Relaxed surfaces of Mg3Pd20Si6 (Fm-3m)

Miller indices refer to the conventional cell with roughly a = 11.9 Å. A slab's termination, or an adsorbate's site, needn't be the most stable one. Unless it was free, the lattice is the bulk crystal's, which may come from another functional.

A (111) slab with H added as an adsorbate (HMg6Pd40Si12), relaxed in r2SCAN with the first 40 atoms held:
59
Lattice="8.5272 0 0 -4.2636 7.3848 0 0 0 26.5795" pbc="T T F"
Pd -2.101 3.71 6.072
Pd 2.101 3.71 6.072
Pd 0 7.349 6.072
Pd 1.491 0.861 6.241
Pd 7.036 0.861 6.241
Pd 4.264 5.663 6.241
Si 0 2.684 6.583
Si -1.939 6.043 6.583
Si 1.939 6.043 6.583
Mg 4.264 2.462 7.096
Pd 0 4.923 7.504
Mg 0 0 8.538
Pd 2.896 0.003 8.558
Pd 5.631 0.003 8.558
Pd 1.451 2.507 8.558
Pd 7.077 2.507 8.558
Pd 2.818 4.875 8.558
Pd 5.709 4.875 8.558
Pd 4.264 2.462 9.681
Mg 0 4.923 10.238
Si 2.297 1.326 10.451
Si 6.23 1.326 10.451
Si 4.264 4.732 10.451
Pd 0 1.693 10.923
Pd -2.797 6.538 10.923
Pd 2.797 6.538 10.923
Pd 4.264 0.08 11.21
Pd 2.201 3.652 11.21
Pd 6.326 3.652 11.21
Pd 2.201 1.271 12.869
Pd 6.326 1.271 12.869
Pd 4.264 4.843 12.869
Pd 0 3.23 13.157
Pd -1.467 5.77 13.157
Pd 1.467 5.77 13.157
Si 4.264 0.191 13.628
Si 2.297 3.597 13.628
Si 6.23 3.597 13.628
Mg 0 0 13.842
Pd 4.264 2.462 14.399
Pd 2.827 0.046 15.539
Pd 5.7 0.046 15.539
Pd 1.453 2.427 15.539
Pd 7.075 2.427 15.539
Mg 0 4.924 15.535
Pd 2.889 4.914 15.539
Pd 5.638 4.914 15.539
Pd 0 0.001 16.558
Mg 4.264 2.462 16.985
Si 0 2.235 17.474
Si -2.328 6.268 17.474
Si 2.328 6.268 17.474
Pd 2.107 1.217 18.004
Pd 6.42 1.217 18.004
Pd -1.433 4.097 17.964
Pd 1.433 4.097 17.964
Pd 4.264 4.952 18.004
Pd 0 6.58 17.964
H 0 4.925 18.791

A (111) slab with H added as an adsorbate (HMg6Pd40Si12), relaxed in r2SCAN with the first 40 atoms held:
59
Lattice="8.5272 0 0 -4.2636 7.3848 0 0 0 26.5795" pbc="T T F"
Pd -2.101 3.71 6.072
Pd 2.101 3.71 6.072
Pd 0 7.349 6.072
Pd 1.491 0.861 6.241
Pd 7.036 0.861 6.241
Pd 4.264 5.663 6.241
Si 0 2.684 6.583
Si -1.939 6.043 6.583
Si 1.939 6.043 6.583
Mg 4.264 2.462 7.096
Pd 0 4.923 7.504
Mg 0 0 8.538
Pd 2.896 0.003 8.558
Pd 5.631 0.003 8.558
Pd 1.451 2.507 8.558
Pd 7.077 2.507 8.558
Pd 2.818 4.875 8.558
Pd 5.709 4.875 8.558
Pd 4.264 2.462 9.681
Mg 0 4.923 10.238
Si 2.297 1.326 10.451
Si 6.23 1.326 10.451
Si 4.264 4.732 10.451
Pd 0 1.693 10.923
Pd -2.797 6.538 10.923
Pd 2.797 6.538 10.923
Pd 4.264 0.08 11.21
Pd 2.201 3.652 11.21
Pd 6.326 3.652 11.21
Pd 2.201 1.271 12.869
Pd 6.326 1.271 12.869
Pd 4.264 4.843 12.869
Pd 0 3.23 13.157
Pd -1.467 5.77 13.157
Pd 1.467 5.77 13.157
Si 4.264 0.191 13.628
Si 2.297 3.597 13.628
Si 6.23 3.597 13.628
Mg 0 0 13.842
Pd 4.264 2.462 14.399
Pd 2.792 0.041 15.528
Pd 5.688 0.042 15.531
Pd 1.433 2.402 15.53
Pd 7.112 2.377 15.478
Pd 2.883 4.905 15.537
Pd 5.609 4.957 15.496
Mg -0.024 4.911 15.556
Pd 4.203 7.366 16.605
Mg 4.11 2.397 16.99
Si -0.041 2.24 17.483
Si -2.358 6.235 17.478
Si 2.294 6.255 17.511
Pd 1.436 4.056 17.848
Pd -0.043 6.593 17.84
Pd 6.34 1.268 18.005
Pd -1.512 4.057 17.989
Pd 4.234 4.903 18.025
Pd 2.008 1.163 18.061
H 5.645 2.953 18.436

A (111) slab with H added as an adsorbate (HMg6Pd40Si12), relaxed in r2SCAN with the first 40 atoms held:
59
Lattice="8.5272 0 0 -4.2636 7.3848 0 0 0 26.5795" pbc="T T F"
Pd -2.101 3.71 6.072
Pd 2.101 3.71 6.072
Pd 0 7.349 6.072
Pd 1.491 0.861 6.241
Pd 7.036 0.861 6.241
Pd 4.264 5.663 6.241
Si 0 2.684 6.583
Si -1.939 6.043 6.583
Si 1.939 6.043 6.583
Mg 4.264 2.462 7.096
Pd 0 4.923 7.504
Mg 0 0 8.538
Pd 2.896 0.003 8.558
Pd 5.631 0.003 8.558
Pd 1.451 2.507 8.558
Pd 7.077 2.507 8.558
Pd 2.818 4.875 8.558
Pd 5.709 4.875 8.558
Pd 4.264 2.462 9.681
Mg 0 4.923 10.238
Si 2.297 1.326 10.451
Si 6.23 1.326 10.451
Si 4.264 4.732 10.451
Pd 0 1.693 10.923
Pd -2.797 6.538 10.923
Pd 2.797 6.538 10.923
Pd 4.264 0.08 11.21
Pd 2.201 3.652 11.21
Pd 6.326 3.652 11.21
Pd 2.201 1.271 12.869
Pd 6.326 1.271 12.869
Pd 4.264 4.843 12.869
Pd 0 3.23 13.157
Pd -1.467 5.77 13.157
Pd 1.467 5.77 13.157
Si 4.264 0.191 13.628
Si 2.297 3.597 13.628
Si 6.23 3.597 13.628
Mg 0 0 13.842
Pd 4.264 2.462 14.399
Pd 2.761 0.046 15.479
Pd 5.766 0.046 15.479
Pd 1.454 2.446 15.539
Pd 7.073 2.446 15.539
Pd 2.902 4.951 15.529
Pd 5.625 4.951 15.529
Mg 0 4.955 15.553
Pd 0 0.083 16.621
Mg 4.264 2.683 16.975
Si 0 2.276 17.53
Si -2.311 6.316 17.48
Si 2.311 6.316 17.48
Pd -1.469 4.127 17.844
Pd 1.469 4.127 17.844
Pd 2.202 1.277 18.007
Pd 6.326 1.277 18.007
Pd 0 6.651 17.983
Pd 4.264 5.088 18.078
H 4.264 1.03 18.376
